Relaxed structures from a DFT study of Ru on Al's site in AlN (P63mc)

They can include metastable forms and reference structures, such as a clean host or a free molecule. Learned potentials proposed many of the starting structures, and made any amorphous part.

A periodic cell (Al149N150Ru, charge +1), relaxed in HSE06:
300
Lattice="15.5237 0 0 -7.7618 13.4439 0 0 0 14.9044" pbc="T T T"
Al 0.01 1.799 0
Al 6.198 1.799 0
Al 9.272 1.832 0.022
Al 12.459 1.832 0.022
Al -1.548 4.49 0
Al 7.756 4.49 0
Al 10.866 4.49 0.001
Al -0.005 7.162 0
Al 3.104 7.159 0
Al 6.213 7.162 0
Al 1.538 9.804 0.022
Al 4.67 9.804 0.022
Al -1.56 9.855 0.001
Al 7.768 9.855 0.001
Al -6.2 12.549 0
Al -3.116 12.549 0
Al -0.055 12.564 0.022
Al 6.263 12.564 0.022
N -0.001 1.793 1.896
N 3.104 1.793 1.896
N 6.209 1.793 1.896
N 9.309 1.796 1.902
N 12.423 1.796 1.902
N -1.553 4.482 1.897
N 1.552 4.482 1.896
N 4.656 4.482 1.895
N 7.761 4.482 1.897
N 10.866 4.481 1.897
N -3.105 7.17 1.896
N -0.001 7.17 1.897
N 3.104 7.171 1.896
N 6.209 7.17 1.897
N 9.313 7.17 1.896
N -4.658 9.86 1.896
N -1.553 9.86 1.897
N 1.551 9.854 1.902
N 4.657 9.853 1.902
N 7.761 9.86 1.897
N -6.21 12.548 1.897
N -3.106 12.548 1.897
N 3.104 12.548 1.861
N -0.006 12.55 1.902
N 6.214 12.55 1.902
Al 1.554 0.897 2.485
Al 4.654 0.897 2.485
Al 7.755 0.9 2.496
Al 10.866 0.91 2.479
Al 13.977 0.9 2.496
Al 0.001 3.587 2.485
Al 3.104 3.585 2.484
Al 6.207 3.587 2.485
Al 9.312 3.594 2.492
Al 12.419 3.594 2.492
Al -1.554 6.275 2.486
Al 1.551 6.272 2.485
Al 4.657 6.272 2.485
Al 7.762 6.275 2.486
Al 10.866 6.277 2.484
Al -3.107 8.962 2.484
Al -0.008 8.958 2.492
Al 3.104 8.956 2.496
Al 6.216 8.958 2.492
Al 9.316 8.962 2.484
Al -1.561 11.648 2.492
Al 1.54 11.645 2.479
Al 4.668 11.645 2.479
Al 7.769 11.648 2.492
Al -4.658 11.651 2.486
N 1.551 0.897 4.381
N 4.657 0.897 4.381
N 7.762 0.896 4.388
N 10.866 0.89 4.373
N 13.97 0.896 4.388
N -0.001 3.585 4.381
N 3.104 3.585 4.38
N 6.209 3.585 4.381
N 9.314 3.584 4.385
N 12.418 3.584 4.385
N -1.553 6.274 4.381
N 1.552 6.274 4.381
N 4.656 6.274 4.381
N 7.761 6.274 4.382
N 10.866 6.274 4.381
N -3.105 8.963 4.381
N 0 8.964 4.385
N 3.104 8.964 4.388
N 6.208 8.964 4.385
N 9.313 8.963 4.381
N -4.658 11.652 4.382
N -1.552 11.652 4.385
N 1.557 11.655 4.373
N 4.651 11.655 4.373
N 7.76 11.652 4.385
Al 0.002 1.794 4.97
Al 3.104 1.794 4.968
Al 6.206 1.794 4.97
Al 9.314 1.793 4.972
Al 12.417 1.793 4.971
Al -1.552 4.482 4.969
Al 1.552 4.481 4.968
Al 4.656 4.481 4.968
Al 7.76 4.482 4.97
Al 10.866 4.484 4.971
Al -3.106 7.171 4.968
Al 0 7.169 4.969
Al 3.104 7.167 4.97
Al 6.209 7.169 4.97
Al 9.314 7.171 4.968
Al -4.658 9.859 4.968
Al -1.555 9.858 4.971
Al 1.552 9.86 4.971
Al 4.657 9.86 4.971
Al 7.763 9.858 4.971
Al -6.209 12.549 4.97
Al -3.107 12.549 4.97
Al 0 12.547 4.972
Al 3.104 12.548 4.978
Al 6.208 12.547 4.971
N 0 1.793 6.866
N 3.104 1.793 6.865
N 6.208 1.793 6.866
N 9.317 1.791 6.87
N 12.415 1.791 6.87
N -1.553 4.481 6.866
N 1.552 4.482 6.865
N 4.656 4.482 6.865
N 7.761 4.481 6.866
N 10.866 4.483 6.866
N -3.106 7.17 6.865
N 0 7.17 6.866
N 3.104 7.17 6.866
N 6.208 7.17 6.866
N 9.314 7.17 6.865
N -4.658 9.859 6.865
N -1.554 9.859 6.866
N 1.552 9.863 6.87
N 4.656 9.863 6.87
N 7.762 9.859 6.866
N -6.21 12.549 6.866
N -3.105 12.549 6.866
N 0.003 12.546 6.87
N 3.104 12.548 6.876
N 6.205 12.546 6.87
Al 7.759 0.898 7.449
Al 13.973 0.898 7.449
Al 9.313 3.588 7.449
Al 12.418 3.588 7.449
Al -0.003 8.961 7.449
Al 3.104 8.96 7.449
Al 6.211 8.961 7.449
Al -1.556 11.65 7.449
Al 7.764 11.65 7.449
Al 1.553 0.897 7.451
Al 4.655 0.897 7.451
Al 10.866 0.896 7.462
Al 0 3.586 7.451
Al 3.104 3.585 7.451
Al 6.208 3.586 7.451
Al -1.554 6.275 7.45
Al 1.552 6.273 7.451
Al 4.657 6.273 7.451
Al 7.762 6.275 7.45
Al 10.866 6.276 7.451
Al -3.107 8.962 7.451
Al 9.315 8.962 7.451
Al -4.658 11.651 7.45
Al 1.552 11.652 7.462
Al 4.656 11.652 7.462
N 1.552 0.897 9.349
N 4.656 0.897 9.349
N 7.758 0.898 9.347
N 13.973 0.898 9.347
N 0 3.586 9.349
N 3.104 3.585 9.349
N 6.208 3.586 9.349
N 9.313 3.588 9.347
N 12.418 3.588 9.347
N -1.554 6.275 9.348
N 1.551 6.274 9.349
N 4.657 6.274 9.349
N 7.762 6.275 9.348
N 10.866 6.275 9.349
N -3.106 8.963 9.349
N -0.003 8.962 9.347
N 3.104 8.96 9.347
N 6.211 8.962 9.347
N 9.314 8.963 9.349
N -4.658 11.651 9.348
N -1.555 11.651 9.347
N 7.763 11.651 9.348
N 10.866 0.893 9.371
N 1.555 11.654 9.371
N 4.653 11.654 9.371
Al 0.004 1.795 9.933
Al 3.104 1.794 9.933
Al 6.204 1.795 9.933
Al 9.304 1.8 9.926
Al 12.428 1.8 9.926
Al -1.551 4.484 9.931
Al 1.552 4.481 9.933
Al 4.656 4.481 9.933
Al 7.759 4.484 9.931
Al 10.866 4.485 9.932
Al -3.106 7.171 9.933
Al -0.002 7.168 9.931
Al 3.104 7.166 9.933
Al 6.21 7.168 9.931
Al 9.314 7.171 9.933
Al 1.55 9.847 9.926
Al 4.658 9.847 9.926
Al -4.658 9.859 9.933
Al -1.556 9.858 9.932
Al 7.764 9.858 9.932
Al -6.207 12.549 9.931
Al -3.108 12.549 9.931
Al 3.104 12.548 9.947
Al -0.012 12.552 9.926
Al 6.22 12.552 9.926
N 0.001 1.794 11.833
N 3.104 1.794 11.832
N 6.207 1.794 11.833
N 9.303 1.8 11.826
N 12.428 1.8 11.826
N -1.551 4.483 11.83
N 1.552 4.481 11.832
N 4.656 4.481 11.832
N 7.759 4.483 11.83
N 10.866 4.482 11.832
N -3.105 7.17 11.832
N -0.001 7.167 11.83
N 3.104 7.168 11.833
N 6.209 7.168 11.83
N 9.313 7.17 11.832
N 1.55 9.847 11.826
N 4.658 9.847 11.826
N -4.658 9.859 11.832
N -1.553 9.859 11.832
N 7.761 9.859 11.832
N -6.208 12.549 11.83
N -3.108 12.549 11.83
N -0.012 12.553 11.826
N 6.22 12.553 11.826
N 3.104 12.548 11.908
Al 1.554 0.897 12.416
Al 4.653 0.897 12.416
Al 7.754 0.901 12.414
Al 10.866 0.938 12.37
Al 13.978 0.901 12.414
Al 0.001 3.588 12.416
Al 3.104 3.585 12.417
Al 6.207 3.588 12.416
Al 9.309 3.596 12.413
Al 12.422 3.596 12.413
Al -1.554 6.275 12.415
Al 1.551 6.271 12.416
Al 4.657 6.271 12.416
Al 7.762 6.275 12.415
Al 10.866 6.277 12.417
Al -3.108 8.962 12.417
Al -0.008 8.954 12.413
Al 3.104 8.955 12.414
Al 6.216 8.954 12.413
Al 9.316 8.962 12.417
Al 1.516 11.631 12.37
Al 4.692 11.631 12.37
Al -4.658 11.651 12.415
Al -1.564 11.65 12.413
Al 7.772 11.65 12.413
N 1.552 0.895 14.316
N 4.656 0.895 14.316
N 7.761 0.896 14.318
N 13.97 0.896 14.318
N 10.866 0.983 14.292
N -0.002 3.587 14.316
N 3.104 3.585 14.316
N 6.21 3.587 14.316
N 9.311 3.596 14.313
N 12.42 3.596 14.313
N -1.555 6.275 14.314
N 1.55 6.274 14.316
N 4.658 6.274 14.316
N 7.763 6.275 14.314
N 10.866 6.276 14.315
N -3.107 8.962 14.315
N -0.009 8.956 14.313
N 3.104 8.963 14.318
N 6.217 8.956 14.313
N 9.315 8.962 14.315
N -4.658 11.649 14.314
N -1.563 11.648 14.313
N 1.477 11.609 14.292
N 4.731 11.609 14.292
N 7.771 11.648 14.313
Ru 3.104 12.548 14.728
Al 3.104 1.794 14.903
Al 1.553 4.481 14.903
Al 4.655 4.481 14.903
Al -3.107 7.171 14.903
Al 9.315 7.171 14.903
Al -4.658 9.858 14.903

A periodic cell (Al149N150Ru, net moment 1 μB), relaxed in HSE06:
300
Lattice="15.5237 0 0 -7.7618 13.4439 0 0 0 14.9044" pbc="T T T"
Al 0 1.794 0
Al 3.104 1.793 -0.001
Al 12.419 1.793 -0.001
Al -1.553 4.482 0
Al 1.552 4.482 0
Al 7.761 4.484 0.007
Al 0 7.17 -0.001
Al 6.214 7.167 0.008
Al 9.309 7.167 0.008
Al -1.553 9.858 0
Al 1.552 9.858 0
Al -6.21 12.549 -0.001
Al -3.105 12.546 -0.001
Al 0 12.545 0.001
Al 3.105 12.546 -0.001
Al 6.209 12.549 -0.001
N 0 1.795 1.897
N 3.104 1.794 1.897
N 6.209 1.788 1.893
N 9.314 1.788 1.893
N 12.419 1.794 1.897
N -1.553 4.482 1.897
N 1.552 4.482 1.897
N 4.655 4.481 1.892
N 7.761 4.485 1.916
N 10.868 4.481 1.892
N -3.106 7.171 1.895
N 0 7.171 1.896
N 3.105 7.171 1.895
N 6.218 7.166 1.918
N 9.305 7.166 1.918
N -4.657 9.86 1.892
N -1.553 9.858 1.898
N 1.552 9.858 1.898
N 4.656 9.86 1.892
N 7.761 9.865 1.888
N -3.105 12.546 1.895
N 0 12.545 1.898
N 3.104 12.546 1.895
N -6.209 12.551 1.896
N 6.209 12.551 1.896
Al 1.552 0.899 2.483
Al 4.655 0.894 2.481
Al 7.761 0.894 2.483
Al 10.868 0.894 2.48
Al 13.971 0.899 2.483
Al 0 3.587 2.484
Al 3.104 3.585 2.483
Al 6.201 3.577 2.476
Al 9.322 3.577 2.476
Al 12.419 3.585 2.483
Al -1.553 6.275 2.482
Al 1.552 6.275 2.482
Al 4.652 6.271 2.481
Al 7.761 6.268 2.522
Al 10.871 6.271 2.481
Al -3.107 8.963 2.483
Al 0 8.963 2.484
Al 3.106 8.963 2.483
Al 6.211 8.972 2.475
Al 9.312 8.972 2.475
Al -4.658 11.653 2.48
Al -1.553 11.65 2.484
Al 1.553 11.65 2.484
Al 4.657 11.653 2.48
Al 7.761 11.656 2.48
N 1.551 0.901 4.381
N 4.651 0.891 4.376
N 7.761 0.893 4.382
N 10.872 0.891 4.376
N 13.972 0.901 4.381
N 0 3.588 4.381
N 3.104 3.587 4.382
N 6.193 3.569 4.366
N 9.329 3.569 4.366
N 12.419 3.587 4.382
N -1.551 6.275 4.379
N 1.551 6.275 4.379
N 4.65 6.271 4.375
N 10.873 6.271 4.375
N -3.108 8.964 4.382
N 0 8.963 4.381
N 3.107 8.964 4.382
N 6.211 8.982 4.365
N 9.311 8.982 4.365
N -4.659 11.656 4.377
N -1.554 11.65 4.381
N 1.553 11.65 4.381
N 4.659 11.656 4.377
N 7.761 11.661 4.378
N 7.761 6.26 4.488
Al 0 1.796 4.967
Al 3.104 1.793 4.967
Al 6.202 1.779 4.969
Al 9.321 1.779 4.969
Al 12.418 1.793 4.967
Al 7.761 4.41 4.957
Al -1.553 4.483 4.967
Al 1.552 4.483 4.967
Al 4.658 4.48 4.968
Al 10.865 4.48 4.968
Al -3.101 7.171 4.967
Al 0 7.171 4.967
Al 3.1 7.171 4.967
Al 6.176 7.202 4.958
Al 9.347 7.202 4.958
Al -4.658 9.868 4.969
Al -1.554 9.858 4.968
Al 1.553 9.858 4.968
Al 4.657 9.868 4.969
Al 7.761 9.871 4.965
Al -3.107 12.546 4.967
Al 0 12.544 4.969
Al 3.106 12.546 4.967
Al -6.209 12.554 4.966
Al 6.209 12.554 4.966
N 7.762 4.238 6.83
N 6.1 7.282 6.837
N 9.423 7.281 6.836
N 6.189 1.749 6.864
N 9.334 1.749 6.864
N 0 1.798 6.865
N 3.104 1.795 6.867
N 12.419 1.795 6.867
N -1.553 4.484 6.866
N 1.552 4.484 6.866
N 4.664 4.482 6.868
N 10.859 4.482 6.868
N -3.092 7.173 6.864
N 0 7.171 6.865
N 3.092 7.173 6.864
N -4.648 9.884 6.865
N -1.552 9.857 6.866
N 1.551 9.857 6.866
N 4.647 9.885 6.865
N 7.761 9.886 6.863
N -3.107 12.542 6.864
N 0 12.538 6.866
N 3.106 12.542 6.864
N -6.208 12.558 6.866
N 6.207 12.558 6.866
Ru 7.761 6.212 7.228
Al 1.551 0.904 7.453
Al 4.644 0.879 7.457
Al 7.761 0.885 7.451
Al 10.879 0.879 7.457
Al 13.972 0.904 7.453
Al 6.18 3.523 7.472
Al 9.343 3.523 7.472
Al 0 3.589 7.452
Al 3.103 3.587 7.453
Al 12.42 3.587 7.453
Al -1.548 6.276 7.454
Al 1.547 6.276 7.454
Al 4.635 6.278 7.463
Al 10.887 6.278 7.463
Al -3.108 8.967 7.451
Al 0 8.963 7.451
Al 3.107 8.967 7.451
Al 6.205 9.016 7.469
Al 9.318 9.016 7.469
Al -1.554 11.648 7.451
Al 1.553 11.648 7.451
Al -4.656 11.662 7.456
Al 4.655 11.663 7.456
Al 7.761 11.671 7.453
N 7.761 6.256 9.323
N 1.551 0.9 9.351
N 4.652 0.891 9.355
N 7.761 0.891 9.351
N 10.871 0.891 9.355
N 13.972 0.9 9.351
N 0 3.588 9.35
N 3.104 3.586 9.351
N 6.199 3.568 9.36
N 9.324 3.568 9.36
N 12.419 3.586 9.351
N -1.553 6.275 9.352
N 1.552 6.275 9.352
N 4.653 6.272 9.352
N 10.87 6.272 9.352
N -3.107 8.963 9.351
N 0 8.962 9.35
N 3.106 8.963 9.351
N 6.211 8.976 9.359
N 9.312 8.976 9.359
N -1.554 11.65 9.351
N 1.554 11.65 9.351
N -4.659 11.654 9.354
N 4.658 11.655 9.354
N 7.761 11.659 9.352
Al 0 1.796 9.937
Al 3.104 1.794 9.938
Al 6.207 1.78 9.944
Al 9.316 1.78 9.944
Al 12.419 1.794 9.938
Al -1.553 4.483 9.937
Al 1.552 4.483 9.937
Al 4.657 4.48 9.941
Al 7.761 4.472 9.913
Al 10.866 4.48 9.941
Al -3.105 7.172 9.939
Al 0 7.171 9.938
Al 3.104 7.172 9.939
Al 6.218 7.169 9.906
Al 9.305 7.169 9.906
Al -4.657 9.862 9.942
Al -1.553 9.857 9.936
Al 1.552 9.857 9.936
Al 4.656 9.862 9.942
Al 7.761 9.867 9.946
Al -3.106 12.545 9.941
Al 0 12.543 9.936
Al 3.105 12.545 9.941
Al -6.21 12.552 9.939
Al 6.209 12.552 9.939
N 0 1.794 11.835
N 3.104 1.793 11.836
N 6.209 1.788 11.84
N 9.314 1.788 11.84
N 12.419 1.793 11.836
N -1.553 4.482 11.834
N 1.552 4.482 11.834
N 4.657 4.481 11.838
N 7.761 4.48 11.823
N 10.866 4.481 11.838
N -3.107 7.17 11.836
N 0 7.17 11.835
N 3.106 7.17 11.836
N 6.214 7.168 11.818
N 9.309 7.168 11.818
N -4.658 9.859 11.838
N -1.553 9.857 11.834
N 1.552 9.857 11.834
N 4.657 9.859 11.838
N 7.761 9.862 11.841
N -3.105 12.546 11.837
N 0 12.544 11.834
N 3.104 12.546 11.837
N -6.21 12.55 11.836
N 6.209 12.55 11.836
Al 1.552 0.898 12.421
Al 4.655 0.895 12.422
Al 7.761 0.891 12.423
Al 10.868 0.895 12.422
Al 13.971 0.898 12.421
Al 0 3.587 12.421
Al 3.104 3.586 12.421
Al 6.212 3.584 12.418
Al 9.311 3.584 12.418
Al 12.419 3.586 12.421
Al -1.554 6.274 12.42
Al 1.553 6.274 12.42
Al 4.663 6.276 12.416
Al 7.761 6.271 12.413
Al 10.86 6.276 12.416
Al -3.105 8.962 12.421
Al 0 8.962 12.42
Al 3.104 8.962 12.421
Al 6.21 8.957 12.416
Al 9.313 8.957 12.416
Al -1.553 11.649 12.421
Al 1.552 11.649 12.421
Al -4.659 11.651 12.421
Al 4.658 11.651 12.421
Al 7.761 11.655 12.422
N 1.552 0.898 14.318
N 4.655 0.895 14.319
N 7.761 0.893 14.318
N 10.868 0.895 14.318
N 13.971 0.898 14.318
N 0 3.586 14.318
N 3.104 3.586 14.317
N 6.212 3.585 14.32
N 9.311 3.585 14.32
N 12.419 3.586 14.317
N -1.554 6.274 14.318
N 1.553 6.274 14.318
N 4.662 6.276 14.319
N 7.761 6.272 14.317
N 10.861 6.276 14.319
N -3.104 8.963 14.317
N 0 8.962 14.318
N 3.104 8.963 14.317
N 6.209 8.957 14.319
N 9.314 8.957 14.319
N -1.553 11.65 14.318
N 1.552 11.65 14.318
N -4.659 11.651 14.318
N 4.658 11.651 14.318
N 7.761 11.654 14.317
Al 6.209 1.79 14.901
Al 9.314 1.79 14.901
Al 4.657 4.481 14.899
Al 10.866 4.481 14.899
Al -3.106 7.171 14.901
Al 3.105 7.171 14.901
Al -4.657 9.858 14.9
Al 4.657 9.858 14.9
Al 7.761 9.86 14.897

A periodic cell (Al149N150Ru, charge -1, net moment 2 μB), relaxed in HSE06:
300
Lattice="15.5237 0 0 -7.7618 13.4439 0 0 0 14.9044" pbc="T T T"
Al 0.004 1.795 0.001
Al 3.104 1.796 0.002
Al 6.204 1.795 0.001
Al 9.295 1.825 0.009
Al 12.438 1.826 0.009
Al -1.542 4.493 0.006
Al 1.555 4.48 0.002
Al 4.654 4.48 0.002
Al 7.751 4.493 0.006
Al -3.104 7.17 -0.001
Al -0.005 7.155 0.006
Al 3.104 7.165 0.001
Al 6.213 7.155 0.006
Al 9.313 7.17 -0.001
Al 1.533 9.826 0.009
Al 4.675 9.826 0.009
Al -4.658 9.86 -0.001
Al -0.038 12.548 0.009
Al 6.247 12.548 0.009
Al -6.195 12.552 0.006
Al -3.121 12.551 0.006
N 0.004 1.795 1.901
N 3.104 1.795 1.901
N 6.204 1.795 1.901
N 9.301 1.805 1.906
N 12.431 1.805 1.906
N -1.547 4.486 1.906
N 1.554 4.48 1.901
N 4.655 4.48 1.901
N 7.756 4.486 1.906
N 10.866 4.483 1.9
N -3.104 7.17 1.9
N -0.001 7.164 1.906
N 3.104 7.165 1.901
N 6.21 7.164 1.906
N 9.313 7.17 1.9
N 1.548 9.842 1.906
N 4.66 9.842 1.906
N -4.658 9.86 1.9
N -1.554 9.858 1.9
N 7.762 9.858 1.9
N 3.104 12.548 1.909
N -6.204 12.551 1.906
N -3.112 12.551 1.906
N -0.017 12.553 1.906
N 6.225 12.553 1.906
Al 10.866 0.888 2.442
Al 1.56 11.656 2.442
Al 4.649 11.656 2.442
Al 1.552 0.898 2.486
Al 4.656 0.898 2.486
Al 7.762 0.896 2.485
Al 13.97 0.896 2.485
Al 0.001 3.585 2.486
Al 3.104 3.585 2.487
Al 6.208 3.585 2.486
Al 9.313 3.588 2.485
Al 12.42 3.588 2.485
Al -1.553 6.274 2.489
Al 1.552 6.273 2.486
Al 4.656 6.273 2.486
Al 7.762 6.274 2.489
Al 10.866 6.273 2.482
Al -3.105 8.963 2.482
Al -0.002 8.961 2.485
Al 3.104 8.963 2.485
Al 6.21 8.961 2.485
Al 9.313 8.963 2.482
Al -4.658 11.651 2.489
Al -1.556 11.651 2.485
Al 7.764 11.651 2.485
N 1.553 0.897 4.385
N 4.655 0.897 4.385
N 7.759 0.898 4.386
N 10.866 0.899 4.366
N 13.973 0.898 4.386
N 0.001 3.586 4.385
N 3.104 3.585 4.385
N 6.208 3.586 4.385
N 9.313 3.589 4.386
N 12.419 3.589 4.386
N -1.554 6.275 4.387
N 1.552 6.273 4.385
N 4.656 6.273 4.385
N 7.762 6.275 4.387
N 10.866 6.276 4.382
N -3.107 8.962 4.382
N -0.003 8.961 4.386
N 3.104 8.96 4.386
N 6.212 8.961 4.386
N 9.315 8.962 4.382
N -4.658 11.65 4.387
N -1.556 11.65 4.386
N 1.549 11.65 4.366
N 4.659 11.65 4.366
N 7.765 11.65 4.386
Al 3.104 12.548 4.942
Al -0.001 1.792 4.967
Al 3.104 1.793 4.97
Al 6.21 1.792 4.967
Al 9.319 1.79 4.959
Al 12.413 1.79 4.959
Al -1.553 4.481 4.968
Al 1.552 4.482 4.97
Al 4.657 4.482 4.97
Al 7.761 4.481 4.968
Al 10.866 4.483 4.967
Al -3.106 7.171 4.968
Al 0 7.171 4.968
Al 3.104 7.171 4.967
Al 6.209 7.171 4.968
Al 9.315 7.171 4.968
Al -4.658 9.858 4.968
Al -1.554 9.858 4.967
Al 1.551 9.866 4.959
Al 4.657 9.866 4.959
Al 7.762 9.858 4.967
Al -6.21 12.548 4.968
Al -3.105 12.548 4.968
Al 0.005 12.544 4.959
Al 6.204 12.544 4.959
N 0.001 1.794 6.864
N 3.104 1.793 6.867
N 6.207 1.794 6.864
N 9.317 1.792 6.863
N 12.415 1.792 6.863
N -1.552 4.482 6.866
N 1.552 4.481 6.867
N 4.656 4.481 6.867
N 7.761 4.482 6.866
N 10.866 4.484 6.864
N -3.106 7.171 6.867
N 0 7.17 6.866
N 3.104 7.169 6.864
N 6.209 7.17 6.866
N 9.315 7.171 6.867
N -4.658 9.858 6.867
N -1.555 9.858 6.864
N 1.551 9.863 6.863
N 4.657 9.863 6.863
N 7.763 9.858 6.864
N -6.21 12.549 6.866
N -3.106 12.549 6.866
N 0.002 12.545 6.863
N 3.104 12.548 6.853
N 6.206 12.545 6.863
Al 7.762 0.896 7.443
Al 13.97 0.896 7.443
Al 9.315 3.584 7.447
Al 12.417 3.584 7.447
Al 0 8.964 7.447
Al 3.104 8.964 7.443
Al 6.209 8.964 7.447
Al -1.552 11.651 7.447
Al 7.76 11.651 7.447
Al 1.551 0.897 7.452
Al 4.657 0.897 7.452
Al 10.866 0.889 7.455
Al -0.001 3.585 7.452
Al 3.104 3.585 7.453
Al 6.209 3.585 7.452
Al -1.553 6.274 7.451
Al 1.552 6.274 7.452
Al 4.656 6.274 7.452
Al 7.761 6.274 7.451
Al 10.866 6.274 7.454
Al -3.105 8.963 7.454
Al 9.313 8.963 7.454
Al -4.658 11.651 7.451
Al 1.559 11.656 7.455
Al 4.65 11.656 7.455
N 1.552 0.897 9.348
N 4.656 0.897 9.348
N 7.758 0.899 9.337
N 13.974 0.899 9.337
N 0 3.586 9.348
N 3.104 3.585 9.35
N 6.208 3.586 9.348
N 9.314 3.588 9.343
N 12.418 3.588 9.343
N -1.554 6.275 9.348
N 1.552 6.273 9.348
N 4.657 6.273 9.348
N 7.762 6.275 9.348
N -0.003 8.962 9.343
N 3.104 8.959 9.337
N 6.211 8.962 9.343
N -1.554 11.65 9.343
N 7.763 11.65 9.343
N -4.658 11.651 9.348
N 10.866 0.886 9.363
N 10.866 6.274 9.352
N -3.105 8.963 9.352
N 9.314 8.963 9.352
N 1.561 11.657 9.363
N 4.648 11.657 9.363
Al -0.001 1.792 9.936
Al 3.104 1.792 9.937
Al 6.209 1.792 9.936
Al 9.308 1.794 9.93
Al 12.424 1.794 9.93
Al -1.554 4.481 9.935
Al 1.551 4.482 9.937
Al 4.657 4.482 9.937
Al 7.762 4.481 9.935
Al 10.866 4.479 9.939
Al -3.105 7.17 9.939
Al -0.001 7.171 9.935
Al 3.104 7.171 9.936
Al 6.209 7.171 9.935
Al 9.313 7.17 9.939
Al -4.658 9.859 9.939
Al -1.551 9.86 9.939
Al 1.553 9.854 9.93
Al 4.655 9.854 9.93
Al 7.759 9.86 9.939
Al -6.211 12.547 9.935
Al -3.105 12.547 9.935
Al -0.005 12.552 9.93
Al 6.213 12.552 9.93
Al 3.104 12.548 9.99
N 0.004 1.795 11.832
N 3.104 1.794 11.833
N 6.205 1.795 11.832
N 9.297 1.803 11.814
N 12.435 1.803 11.814
N -1.549 4.484 11.829
N 1.553 4.481 11.833
N 4.656 4.481 11.833
N 7.757 4.484 11.829
N 10.866 4.48 11.837
N -3.105 7.17 11.836
N -0.001 7.166 11.829
N 3.104 7.165 11.832
N 6.209 7.166 11.829
N 9.314 7.17 11.836
N 1.551 9.84 11.814
N 4.657 9.84 11.814
N -4.658 9.859 11.836
N -1.551 9.86 11.837
N 7.76 9.86 11.836
N -6.206 12.55 11.829
N -3.11 12.55 11.829
N -0.018 12.557 11.814
N 6.226 12.557 11.814
N 3.104 12.548 11.944
Al 1.552 0.896 12.421
Al 4.656 0.896 12.421
Al 7.762 0.896 12.421
Al 13.971 0.896 12.421
Al 10.866 0.953 12.439
Al 0 3.586 12.421
Al 3.104 3.585 12.42
Al 6.209 3.586 12.421
Al 9.308 3.587 12.429
Al 12.424 3.587 12.429
Al -1.551 6.273 12.422
Al 1.552 6.274 12.421
Al 4.657 6.274 12.421
Al 7.76 6.273 12.422
Al 10.866 6.272 12.425
Al -3.104 8.964 12.425
Al 0.001 8.957 12.429
Al 3.104 8.963 12.421
Al 6.207 8.957 12.429
Al 9.312 8.964 12.425
Al 1.503 11.623 12.439
Al 4.706 11.623 12.439
Al -4.658 11.653 12.422
Al -1.557 11.656 12.429
Al 7.766 11.656 12.429
N 1.558 0.901 14.32
N 4.65 0.901 14.32
N 7.748 0.904 14.317
N 13.984 0.904 14.317
N 10.866 1.177 14.27
N 0.006 3.589 14.32
N 3.104 3.585 14.319
N 6.202 3.589 14.32
N 9.286 3.626 14.321
N 12.446 3.626 14.321
N -1.553 6.274 14.319
N 1.552 6.267 14.32
N 4.656 6.267 14.32
N 7.761 6.274 14.319
N 10.866 6.278 14.321
N -0.022 8.919 14.321
N 3.104 8.947 14.317
N 6.231 8.919 14.321
N -3.108 8.961 14.321
N 9.317 8.961 14.321
N 1.309 11.511 14.27
N 4.899 11.512 14.27
N -4.658 11.652 14.319
N -1.602 11.655 14.321
N 7.81 11.655 14.321
Ru 3.104 12.548 14.681
Al 10.866 4.477 14.9
Al -1.549 9.861 14.9
Al 7.758 9.861 14.9
